Relaxed crystal structures

Ca2Ni5Zn5 (Cmmm), relaxed in r2SCAN:
{"group": "Cmmm", "cell": {"a": 5.164, "b": 8.82, "c": 7.871}, "sites": [["Ca", "4k", 0, 0, 0.2404], ["Ni", "8n", 0, 0.3364, 0.2499], ["Ni", "2b", 0.5, 0, 0], ["Zn", "4e", 0.25, 0.25, 0], ["Zn", "2c", 0.5, 0, 0.5], ["Zn", "4f", 0.25, 0.25, 0.5]]}

CaCo4B4 (P42/n), relaxed in r2SCAN:
{"group": "P4_2/n", "origin": 2, "cell": {"a": 6.896, "c": 3.777}, "sites": [["Ca", "2b", 0.25, 0.25, 0.75], ["Co", "8g", 0.6147, 0.1304, 0.1401], ["B", "8g", 0.5854, 0.0537, 0.6439]]}

CaFe2Co2B4 (P-4), relaxed in r2SCAN:
{"group": "P-4", "cell": {"a": 6.942, "c": 3.833}, "sites": [["Ca", "1b", 0, 0, 0.5], ["Ca", "1c", 0.5, 0.5, 0], ["Fe", "4h", 0.3677, 0.8836, 0.8874], ["Co", "4h", 0.1349, 0.6197, 0.614], ["B", "4h", 0.3337, 0.8051, 0.391], ["B", "4h", 0.1692, 0.6952, 0.1089]]}

CaFe2Co2B4 (P-4), no spin, relaxed in r2SCAN:
{"group": "P-4", "cell": {"a": 6.912, "c": 3.771}, "sites": [["Ca", "1b", 0, 0, 0.5], ["Ca", "1c", 0.5, 0.5, 0], ["Fe", "4h", 0.3706, 0.8827, 0.8908], ["Co", "4h", 0.1309, 0.6163, 0.6102], ["B", "4h", 0.3316, 0.8041, 0.3927], ["B", "4h", 0.165, 0.6954, 0.1059]]}

CaMnCo3B4 (P-1), relaxed in r2SCAN:
{"group": "P-1", "cell": {"a": 6.939, "b": 6.974, "c": 3.824, "alpha": 90.72, "beta": 90.26, "gamma": 89.97}, "sites": [["Ca", "2i", 0.2488, 0.2536, 0.7182], ["Mn", "2i", 0.6239, 0.134, 0.1322], ["Co", "2i", 0.887, 0.3688, 0.1383], ["Co", "2i", 0.8706, 0.1174, 0.6375], ["Co", "2i", 0.6324, 0.3853, 0.6365], ["B", "2i", 0.5798, 0.0581, 0.6349], ["B", "2i", 0.9163, 0.4444, 0.6427], ["B", "2i", 0.9437, 0.0814, 0.1431], ["B", "2i", 0.5487, 0.4159, 0.1415]]}

CaCo4Be2B2 (P-4), relaxed in r2SCAN:
{"group": "P-4", "cell": {"a": 7.044, "c": 3.918}, "sites": [["Ca", "1b", 0, 0, 0.5], ["Ca", "1c", 0.5, 0.5, 0], ["Co", "4h", 0.3741, 0.8823, 0.8965], ["Co", "4h", 0.1227, 0.6212, 0.6059], ["Be", "4h", 0.3343, 0.799, 0.3987], ["B", "4h", 0.161, 0.6831, 0.091]]}
